Relaxed structures from a DFT study of atomic O adsorbed on Ir(111) precovered with 5.8 O per nm²

They can include metastable forms and reference structures, such as a clean host or a free molecule. Learned potentials proposed many of the starting structures, and made any amorphous part.

A slab (Ir96O7), relaxed in rev-vdW-DF2 with the first 64 atoms held:
103
Lattice="10.9144 0 0 -5.4572 9.4522 0 0 0 25" pbc="T T F"
Ir 1.364 0.788 6
Ir 4.093 0.788 6
Ir 6.822 0.788 6
Ir 9.55 0.788 6
Ir 0 3.151 6
Ir 2.729 3.151 6
Ir 5.457 3.151 6
Ir 8.186 3.151 6
Ir -1.364 5.514 6
Ir 1.364 5.514 6
Ir 4.093 5.514 6
Ir 6.822 5.514 6
Ir -2.729 7.877 6
Ir 0 7.877 6
Ir 2.729 7.877 6
Ir 5.457 7.877 6
Ir 0 0 8.228
Ir 2.729 0 8.228
Ir 5.457 0 8.228
Ir 8.186 0 8.228
Ir -1.364 2.363 8.228
Ir 1.364 2.363 8.228
Ir 4.093 2.363 8.228
Ir 6.822 2.363 8.228
Ir -2.729 4.726 8.228
Ir 0 4.726 8.228
Ir 2.729 4.726 8.228
Ir 5.457 4.726 8.228
Ir -4.093 7.089 8.228
Ir -1.364 7.089 8.228
Ir 1.364 7.089 8.228
Ir 4.093 7.089 8.228
Ir 0 1.575 10.456
Ir 2.729 1.575 10.456
Ir 5.457 1.575 10.456
Ir 8.186 1.575 10.456
Ir -1.364 3.938 10.456
Ir 1.364 3.938 10.456
Ir 4.093 3.938 10.456
Ir 6.822 3.938 10.456
Ir -2.729 6.301 10.456
Ir 0 6.301 10.456
Ir 2.729 6.301 10.456
Ir 5.457 6.301 10.456
Ir -4.093 8.665 10.456
Ir -1.364 8.665 10.456
Ir 1.364 8.665 10.456
Ir 4.093 8.665 10.456
Ir 1.364 0.788 12.684
Ir 4.093 0.788 12.684
Ir 6.822 0.788 12.684
Ir 9.55 0.788 12.684
Ir 0 3.151 12.684
Ir 2.729 3.151 12.684
Ir 5.457 3.151 12.684
Ir 8.186 3.151 12.684
Ir -1.364 5.514 12.684
Ir 1.364 5.514 12.684
Ir 4.093 5.514 12.684
Ir 6.822 5.514 12.684
Ir -2.729 7.877 12.684
Ir 0 7.877 12.684
Ir 2.729 7.877 12.684
Ir 5.457 7.877 12.684
Ir 1.363 2.36 14.87
Ir 4.108 2.367 14.932
Ir 6.828 2.365 14.868
Ir 9.536 2.365 14.925
Ir -2.722 4.725 14.942
Ir 0.001 4.727 14.869
Ir 2.73 4.721 14.933
Ir 5.462 4.729 14.87
Ir -1.362 7.086 14.869
Ir 1.37 7.086 14.944
Ir 4.094 7.091 14.87
Ir 6.821 7.067 14.925
Ir -2.729 9.447 14.87
Ir 0.002 9.445 14.932
Ir 2.733 9.45 14.869
Ir 5.459 9.445 14.914
Ir 0.001 1.498 17.12
Ir 2.714 1.552 17.063
Ir 8.187 1.558 17.126
Ir 1.362 3.888 17.123
Ir 6.829 3.931 17.136
Ir 0 6.287 17.133
Ir 5.452 6.294 17.128
Ir -4.146 8.678 17.126
Ir -1.394 8.667 17.125
Ir 4.15 8.686 17.14
Ir 5.397 1.515 17.195
Ir -1.429 3.863 17.206
Ir 4.029 3.889 17.195
Ir 2.659 6.224 17.192
Ir -2.812 6.259 17.208
Ir 1.281 8.619 17.191
O 6.856 0.788 18.441
O 0.04 3.068 18.429
O 5.486 3.152 18.422
O -1.327 5.522 18.43
O 4.121 5.524 18.442
O -2.766 7.933 18.43
O 2.784 7.895 18.382

A slab (Ir96O7), relaxed in rev-vdW-DF2 with the first 64 atoms held:
103
Lattice="10.9144 0 0 -5.4572 9.4522 0 0 0 25" pbc="T T F"
Ir 1.364 0.788 6
Ir 4.093 0.788 6
Ir 6.822 0.788 6
Ir 9.55 0.788 6
Ir 0 3.151 6
Ir 2.729 3.151 6
Ir 5.457 3.151 6
Ir 8.186 3.151 6
Ir -1.364 5.514 6
Ir 1.364 5.514 6
Ir 4.093 5.514 6
Ir 6.822 5.514 6
Ir -2.729 7.877 6
Ir 0 7.877 6
Ir 2.729 7.877 6
Ir 5.457 7.877 6
Ir 0 0 8.228
Ir 2.729 0 8.228
Ir 5.457 0 8.228
Ir 8.186 0 8.228
Ir -1.364 2.363 8.228
Ir 1.364 2.363 8.228
Ir 4.093 2.363 8.228
Ir 6.822 2.363 8.228
Ir -2.729 4.726 8.228
Ir 0 4.726 8.228
Ir 2.729 4.726 8.228
Ir 5.457 4.726 8.228
Ir -4.093 7.089 8.228
Ir -1.364 7.089 8.228
Ir 1.364 7.089 8.228
Ir 4.093 7.089 8.228
Ir 0 1.575 10.456
Ir 2.729 1.575 10.456
Ir 5.457 1.575 10.456
Ir 8.186 1.575 10.456
Ir -1.364 3.938 10.456
Ir 1.364 3.938 10.456
Ir 4.093 3.938 10.456
Ir 6.822 3.938 10.456
Ir -2.729 6.301 10.456
Ir 0 6.301 10.456
Ir 2.729 6.301 10.456
Ir 5.457 6.301 10.456
Ir -4.093 8.665 10.456
Ir -1.364 8.665 10.456
Ir 1.364 8.665 10.456
Ir 4.093 8.665 10.456
Ir 1.364 0.788 12.684
Ir 4.093 0.788 12.684
Ir 6.822 0.788 12.684
Ir 9.55 0.788 12.684
Ir 0 3.151 12.684
Ir 2.729 3.151 12.684
Ir 5.457 3.151 12.684
Ir 8.186 3.151 12.684
Ir -1.364 5.514 12.684
Ir 1.364 5.514 12.684
Ir 4.093 5.514 12.684
Ir 6.822 5.514 12.684
Ir -2.729 7.877 12.684
Ir 0 7.877 12.684
Ir 2.729 7.877 12.684
Ir 5.457 7.877 12.684
Ir 5.478 0.009 14.919
Ir 8.173 0.007 14.924
Ir -1.344 2.351 14.892
Ir 1.37 2.379 14.893
Ir 4.08 2.351 14.9
Ir 6.825 2.371 14.907
Ir -0.012 4.734 14.924
Ir 2.749 4.735 14.919
Ir 5.468 4.72 14.902
Ir 8.18 4.719 14.907
Ir -4.089 7.106 14.9
Ir -1.362 7.067 14.92
Ir 1.366 7.088 14.869
Ir 4.096 7.067 14.919
Ir -2.706 9.439 14.891
Ir 5.446 9.44 14.893
Ir 0.031 1.557 17.103
Ir 2.719 1.559 17.101
Ir 5.418 1.558 17.121
Ir 8.243 1.561 17.119
Ir -1.323 3.896 17.118
Ir 1.372 3.931 17.089
Ir 4.073 3.895 17.125
Ir -2.734 6.344 17.121
Ir 5.485 6.34 17.125
Ir -4.083 8.681 17.101
Ir -1.351 8.657 17.091
Ir 4.103 8.662 17.089
Ir -0.059 6.25 17.216
Ir 2.812 6.253 17.218
Ir 1.379 8.742 17.217
Ir 6.832 3.933 17.27
O 1.377 0.78 18.459
O 5.349 3.073 18.476
O 8.313 3.077 18.475
O 1.376 5.426 18.46
O 6.835 5.646 18.477
O -0.054 7.908 18.459
O 2.81 7.911 18.459

A slab (Ir96O7), relaxed in rev-vdW-DF2 with the first 64 atoms held:
103
Lattice="10.9144 0 0 -5.4572 9.4522 0 0 0 25" pbc="T T F"
Ir 1.364 0.788 6
Ir 4.093 0.788 6
Ir 6.822 0.788 6
Ir 9.55 0.788 6
Ir 0 3.151 6
Ir 2.729 3.151 6
Ir 5.457 3.151 6
Ir 8.186 3.151 6
Ir -1.364 5.514 6
Ir 1.364 5.514 6
Ir 4.093 5.514 6
Ir 6.822 5.514 6
Ir -2.729 7.877 6
Ir 0 7.877 6
Ir 2.729 7.877 6
Ir 5.457 7.877 6
Ir 0 0 8.228
Ir 2.729 0 8.228
Ir 5.457 0 8.228
Ir 8.186 0 8.228
Ir -1.364 2.363 8.228
Ir 1.364 2.363 8.228
Ir 4.093 2.363 8.228
Ir 6.822 2.363 8.228
Ir -2.729 4.726 8.228
Ir 0 4.726 8.228
Ir 2.729 4.726 8.228
Ir 5.457 4.726 8.228
Ir -4.093 7.089 8.228
Ir -1.364 7.089 8.228
Ir 1.364 7.089 8.228
Ir 4.093 7.089 8.228
Ir 0 1.575 10.456
Ir 2.729 1.575 10.456
Ir 5.457 1.575 10.456
Ir 8.186 1.575 10.456
Ir -1.364 3.938 10.456
Ir 1.364 3.938 10.456
Ir 4.093 3.938 10.456
Ir 6.822 3.938 10.456
Ir -2.729 6.301 10.456
Ir 0 6.301 10.456
Ir 2.729 6.301 10.456
Ir 5.457 6.301 10.456
Ir -4.093 8.665 10.456
Ir -1.364 8.665 10.456
Ir 1.364 8.665 10.456
Ir 4.093 8.665 10.456
Ir 1.364 0.788 12.684
Ir 4.093 0.788 12.684
Ir 6.822 0.788 12.684
Ir 9.55 0.788 12.684
Ir 0 3.151 12.684
Ir 2.729 3.151 12.684
Ir 5.457 3.151 12.684
Ir 8.186 3.151 12.684
Ir -1.364 5.514 12.684
Ir 1.364 5.514 12.684
Ir 4.093 5.514 12.684
Ir 6.822 5.514 12.684
Ir -2.729 7.877 12.684
Ir 0 7.877 12.684
Ir 2.729 7.877 12.684
Ir 5.457 7.877 12.684
Ir 1.364 7.087 14.841
Ir 2.719 -0.001 14.921
Ir 8.191 0 14.94
Ir 10.913 0 14.865
Ir 1.362 2.345 14.917
Ir -1.366 2.368 14.871
Ir 4.094 2.362 14.874
Ir 6.823 2.358 14.941
Ir -2.725 4.727 14.87
Ir 0.002 4.716 14.93
Ir 2.73 4.732 14.887
Ir 5.461 4.72 14.938
Ir -4.088 7.086 14.87
Ir -1.365 7.084 14.93
Ir 4.101 7.085 14.935
Ir 0.007 9.444 14.889
Ir 5.455 1.536 17.131
Ir 0 1.572 17.136
Ir 1.324 3.906 17.112
Ir 4.069 3.939 17.127
Ir -1.32 3.954 17.139
Ir -2.686 6.318 17.14
Ir -0.032 6.268 17.127
Ir 2.694 6.293 17.111
Ir -1.401 8.619 17.11
Ir 1.352 8.619 17.111
Ir -4.087 8.655 17.133
Ir 2.656 1.52 17.212
Ir 8.12 1.526 17.195
Ir 6.753 3.881 17.198
Ir 5.395 6.247 17.194
Ir 4.072 8.633 17.176
O 4.132 0.726 18.438
O 9.572 0.799 18.436
O 2.71 3.198 18.441
O 8.238 3.175 18.417
O 6.877 5.529 18.414
O 5.493 7.874 18.435
O 1.312 7.049 18.452

A slab (Ir96O7), relaxed in rev-vdW-DF2 with the first 64 atoms held:
103
Lattice="10.9144 0 0 -5.4572 9.4522 0 0 0 25" pbc="T T F"
Ir 1.364 0.788 6
Ir 4.093 0.788 6
Ir 6.822 0.788 6
Ir 9.55 0.788 6
Ir 0 3.151 6
Ir 2.729 3.151 6
Ir 5.457 3.151 6
Ir 8.186 3.151 6
Ir -1.364 5.514 6
Ir 1.364 5.514 6
Ir 4.093 5.514 6
Ir 6.822 5.514 6
Ir -2.729 7.877 6
Ir 0 7.877 6
Ir 2.729 7.877 6
Ir 5.457 7.877 6
Ir 0 0 8.228
Ir 2.729 0 8.228
Ir 5.457 0 8.228
Ir 8.186 0 8.228
Ir -1.364 2.363 8.228
Ir 1.364 2.363 8.228
Ir 4.093 2.363 8.228
Ir 6.822 2.363 8.228
Ir -2.729 4.726 8.228
Ir 0 4.726 8.228
Ir 2.729 4.726 8.228
Ir 5.457 4.726 8.228
Ir -4.093 7.089 8.228
Ir -1.364 7.089 8.228
Ir 1.364 7.089 8.228
Ir 4.093 7.089 8.228
Ir 0 1.575 10.456
Ir 2.729 1.575 10.456
Ir 5.457 1.575 10.456
Ir 8.186 1.575 10.456
Ir -1.364 3.938 10.456
Ir 1.364 3.938 10.456
Ir 4.093 3.938 10.456
Ir 6.822 3.938 10.456
Ir -2.729 6.301 10.456
Ir 0 6.301 10.456
Ir 2.729 6.301 10.456
Ir 5.457 6.301 10.456
Ir -4.093 8.665 10.456
Ir -1.364 8.665 10.456
Ir 1.364 8.665 10.456
Ir 4.093 8.665 10.456
Ir 1.364 0.788 12.684
Ir 4.093 0.788 12.684
Ir 6.822 0.788 12.684
Ir 9.55 0.788 12.684
Ir 0 3.151 12.684
Ir 2.729 3.151 12.684
Ir 5.457 3.151 12.684
Ir 8.186 3.151 12.684
Ir -1.364 5.514 12.684
Ir 1.364 5.514 12.684
Ir 4.093 5.514 12.684
Ir 6.822 5.514 12.684
Ir -2.729 7.877 12.684
Ir 0 7.877 12.684
Ir 2.729 7.877 12.684
Ir 5.457 7.877 12.684
Ir 2.719 0.012 14.925
Ir 5.464 0.002 14.914
Ir 8.204 0.012 14.925
Ir 1.365 2.357 14.868
Ir 4.096 2.36 14.869
Ir 6.82 2.361 14.87
Ir 9.548 2.358 14.871
Ir -2.724 4.728 14.932
Ir 0.004 4.711 14.932
Ir 2.735 4.728 14.931
Ir 5.462 4.722 14.944
Ir -1.363 7.092 14.87
Ir 1.368 7.092 14.87
Ir 4.096 7.088 14.869
Ir 6.82 7.088 14.869
Ir -5.453 9.447 14.942
Ir 5.466 1.513 17.141
Ir 0.01 1.571 17.137
Ir 2.743 1.582 17.126
Ir 8.189 1.582 17.128
Ir -2.686 6.328 17.123
Ir 0.012 6.325 17.064
Ir 2.711 6.326 17.125
Ir 5.469 6.307 17.133
Ir -1.297 8.701 17.121
Ir 1.325 8.703 17.126
Ir -1.354 4.018 17.195
Ir 1.385 4.02 17.194
Ir 4.09 4.033 17.189
Ir 6.852 4.036 17.19
Ir -4.061 8.757 17.206
Ir 4.087 8.757 17.207
O 0.012 3.125 18.422
O 2.745 3.121 18.441
O 5.468 3.092 18.381
O 8.191 3.122 18.442
O 5.468 7.839 18.43
O -2.638 7.884 18.43
O 2.661 7.881 18.43
